Relaxed structures: C2/c BiVO4(010) on Pca21 ZrO2(100)

1 cell of BiVO4(010) on 1 of ZrO2(100), with [001] along [010]; the film is strained by −0.6% and −0.9% in the plane and +1.0% along its normal. The learned potential PET-MAD placed the film on the substrate, for up to three pairs of terminations. DFT then relaxed up to 6 Å on each side of the interface, with the rest of the substrate held and the rest of the film rigid, and the same atoms of each slab alone.

The interface (8 Bi, 60 O, 8 V and 14 Zr atoms), relaxed in r2SCAN+rVV10:
90
Lattice="5.0641 0 0 0 5.0854 0 0 0 56" pbc="T T F"
O 0.026 3.837 7.514
O 2.509 1.144 7.696
Zr 1.216 2.555 8.463
Zr 3.831 5.036 8.62
O 2.74 3.485 9.319
O 0.097 1.267 9.575
O 0.111 3.8 10.112
O 2.765 0.863 10.441
Zr 3.851 2.543 11.06
Zr 1.19 5.065 11.348
O 2.205 3.311 11.943
O 4.886 1.264 12.362
O 4.88 3.803 12.683
O 2.175 0.709 13.154
Zr 1.179 2.551 13.69
Zr 3.885 0.008 14.015
O 2.889 3.252 14.551
O 0.195 1.272 15.078
O 0.195 3.814 15.263
O 2.889 0.709 15.79
Zr 3.885 2.551 16.326
Zr 1.179 0.008 16.651
O 2.175 3.252 17.187
O 4.869 1.272 17.714
O 4.869 3.814 17.898
O 2.175 0.709 18.426
Zr 1.179 2.551 18.962
Zr 3.885 0.008 19.286
O 2.889 3.252 19.823
O 0.191 1.268 20.323
O 0.192 3.813 20.559
O 2.878 0.73 21.056
Zr 3.89 2.541 21.606
Zr 1.192 0.005 21.917
O 2.217 3.294 22.492
O 4.898 1.251 22.914
O 4.891 3.803 23.23
O 2.197 0.752 23.716
Zr 1.201 2.546 24.269
Zr 3.876 5.071 24.543
O 2.849 3.281 25.202
O 5.059 1.401 25.474
O 0.28 3.994 25.901
O 2.736 0.595 26.393
Bi 3.861 2.404 27.124
V 1.319 4.886 27.067
O 1.878 3.614 28.027
O 0.528 0.886 28.061
O 3.089 1.106 29.238
O 4.459 3.688 29.295
Bi 1.253 2.407 30.186
V 3.768 4.952 30.186
O 5.04 0.597 31.113
O 2.447 4.218 31.071
O 2.489 1.704 32.109
O 5.051 3.105 32.104
V 3.771 2.406 33.033
Bi 1.241 4.948 33.036
O 4.484 1.167 33.978
O 3.065 3.656 33.968
O 1.953 1.167 35.045
O 0.532 3.652 35.05
V 1.238 2.406 35.989
Bi 3.768 4.952 35.986
O 5.018 1.704 36.912
O 2.515 3.106 36.916
O 2.518 0.563 37.946
O 5.021 4.247 37.951
Bi 3.773 2.405 38.878
V 1.239 4.949 38.875
O 0.532 1.114 39.81
O 1.952 3.71 39.819
O 3.064 1.109 40.892
O 4.485 3.71 40.887
Bi 1.236 2.409 41.828
V 3.77 4.948 41.831
O 5.048 0.563 42.758
O 2.486 4.247 42.754
O 2.533 1.723 43.839
O 5.003 3.085 43.835
V 3.769 2.404 44.789
Bi 1.242 4.947 44.78
O 4.518 1.113 45.693
O 3.03 3.7 45.693
O 2.059 1.099 46.66
O 0.427 3.72 46.662
Bi 3.776 4.955 47.534
V 1.236 2.405 47.562
O 0.085 1.646 48.496
O 2.374 3.148 48.513

The strained slab of C2/c BiVO4(010) alone (8 Bi, 32 O and 8 V atoms), relaxed in r2SCAN+rVV10:
48
Lattice="5.0641 0 0 0 5.0854 0 0 0 35.84" pbc="T T F"
O 0.089 4.291 6.824
O 2.385 0.683 6.91
Bi 3.727 2.302 7.839
V 1.227 4.934 7.809
O 2.017 3.55 8.639
O 0.396 1.091 8.782
O 3.008 1.131 9.661
O 4.49 3.618 9.702
Bi 1.228 2.385 10.593
V 3.784 4.935 10.584
O 5.007 0.546 11.546
O 2.536 4.273 11.525
O 2.491 1.703 12.624
O 5.052 3.104 12.618
V 3.773 2.405 13.548
Bi 1.243 4.947 13.55
O 4.486 1.166 14.492
O 3.066 3.655 14.483
O 1.955 1.166 15.559
O 0.534 3.65 15.565
V 1.239 2.404 16.503
Bi 3.77 4.951 16.5
O 5.02 1.703 17.427
O 2.517 3.104 17.431
O 2.52 0.561 18.46
O 5.023 4.246 18.466
Bi 3.775 2.404 19.392
V 1.241 4.947 19.39
O 0.534 1.113 20.325
O 1.954 3.709 20.334
O 3.066 1.107 21.406
O 4.487 3.708 21.401
Bi 1.238 2.408 22.342
V 3.771 4.947 22.345
O 5.049 0.562 23.272
O 2.488 4.245 23.269
O 5.005 3.084 24.35
O 2.535 1.722 24.353
V 3.771 2.403 25.303
Bi 1.244 4.946 25.295
O 4.52 1.111 26.208
O 3.031 3.698 26.208
O 2.061 1.097 27.174
O 0.429 3.719 27.176
Bi 3.778 4.954 28.049
V 1.238 2.403 28.077
O 0.086 1.645 29.011
O 2.376 3.147 29.027

The interface (8 Bi, 60 O, 8 V and 14 Zr atoms), relaxed in r2SCAN+rVV10:
90
Lattice="5.0641 0 0 0 5.0854 0 0 0 56" pbc="T T F"
O 0.026 3.837 7.534
O 2.509 1.144 7.717
Zr 1.216 2.555 8.484
Zr 3.831 5.036 8.64
O 2.74 3.485 9.339
O 0.097 1.267 9.595
O 0.111 3.8 10.132
O 2.765 0.863 10.461
Zr 3.851 2.543 11.081
Zr 1.19 5.065 11.368
O 2.205 3.311 11.963
O 4.886 1.264 12.382
O 4.88 3.803 12.703
O 2.175 0.709 13.174
Zr 1.179 2.551 13.71
Zr 3.885 0.008 14.035
O 2.889 3.252 14.571
O 0.195 1.272 15.098
O 0.195 3.814 15.283
O 2.889 0.709 15.81
Zr 3.885 2.551 16.346
Zr 1.179 0.008 16.671
O 2.175 3.252 17.207
O 4.869 1.272 17.734
O 4.869 3.814 17.919
O 2.175 0.709 18.446
Zr 1.179 2.551 18.982
Zr 3.885 0.008 19.307
O 2.889 3.252 19.843
O 0.196 1.26 20.328
O 0.195 3.802 20.587
O 2.881 0.744 21.07
Zr 3.891 2.54 21.634
Zr 1.208 5.079 21.928
O 2.299 3.371 22.6
O 4.917 1.237 22.899
O 4.951 3.772 23.256
O 2.193 0.852 23.689
Zr 1.184 2.501 24.409
Zr 3.842 5.046 24.421
O 2.719 3.587 25.27
O 4.673 1.489 25.434
O 0.231 4.027 25.929
O 1.997 1.317 26.301
V 1.019 0.068 27.059
Bi 3.623 2.579 27.148
O 2.104 4.332 28.017
O 4.836 0.655 28.064
O 2.334 1.825 29.203
O 4.903 3.234 29.314
V 1.113 2.51 30.179
Bi 3.668 5.078 30.165
O 0.387 1.171 31.047
O 1.853 3.762 31.101
O 2.941 1.266 32.119
O 4.362 3.751 32.114
V 3.646 2.512 33.057
Bi 1.112 5.051 33.054
O 4.924 1.812 33.985
O 2.363 3.213 33.981
O 2.366 0.67 35.02
O 4.927 4.355 35.014
Bi 1.117 2.512 35.946
V 3.648 5.054 35.944
O 4.36 1.207 36.888
O 2.941 3.804 36.879
O 1.83 1.208 37.955
O 0.409 3.809 37.96
Bi 3.644 2.508 38.896
V 1.114 5.054 38.899
O 4.895 0.671 39.823
O 2.392 4.354 39.826
O 2.395 1.812 40.856
O 4.898 3.213 40.861
V 1.116 2.511 41.785
Bi 3.649 5.055 41.788
O 0.409 1.261 42.721
O 1.828 3.75 42.73
O 2.973 1.273 43.839
O 4.327 3.746 43.837
V 3.646 2.512 44.781
Bi 1.113 5.054 44.781
O 4.937 1.759 45.691
O 2.352 3.267 45.688
O 2.334 0.79 46.647
O 4.959 4.238 46.643
Bi 1.117 2.516 47.52
V 3.645 5.053 47.547
O 4.385 1.107 48.498
O 2.898 3.901 48.484

The strained slab of C2/c BiVO4(010) alone (8 Bi, 32 O and 8 V atoms), relaxed in r2SCAN+rVV10:
48
Lattice="5.0641 0 0 0 5.0854 0 0 0 35.84" pbc="T T F"
O 1.784 1.113 6.833
O 0.315 3.898 6.909
Bi 3.731 2.552 7.844
V 1.125 5.062 7.813
O 2.495 4.269 8.664
O 4.93 0.813 8.767
O 2.44 1.782 9.69
O 4.906 3.283 9.658
V 1.129 2.506 10.58
Bi 3.664 5.068 10.58
O 0.441 1.278 11.53
O 1.794 3.752 11.515
O 2.943 1.272 12.643
O 4.364 3.756 12.638
V 3.648 2.517 13.582
Bi 1.114 5.056 13.579
O 4.926 1.817 14.509
O 2.365 3.219 14.506
O 2.368 0.676 15.544
O 4.929 4.36 15.539
Bi 1.119 2.518 16.471
V 3.65 5.06 16.468
O 4.362 1.213 17.413
O 2.943 3.809 17.403
O 1.832 1.213 18.48
O 0.411 3.814 18.485
Bi 3.647 2.514 19.421
V 1.116 5.06 19.424
O 4.897 0.676 20.347
O 2.394 4.36 20.351
O 2.397 1.818 21.381
O 4.9 3.219 21.386
V 1.118 2.517 22.31
Bi 3.652 5.061 22.313
O 0.411 1.266 23.245
O 1.83 3.756 23.254
O 2.975 1.279 24.364
O 4.33 3.751 24.362
V 3.648 2.518 25.306
Bi 1.116 5.059 25.305
O 4.939 1.764 26.216
O 2.354 3.273 26.213
O 2.337 0.796 27.172
O 4.961 4.243 27.168
Bi 1.119 2.521 28.044
V 3.647 5.059 28.071
O 4.387 1.112 29.023
O 2.9 3.906 29.009
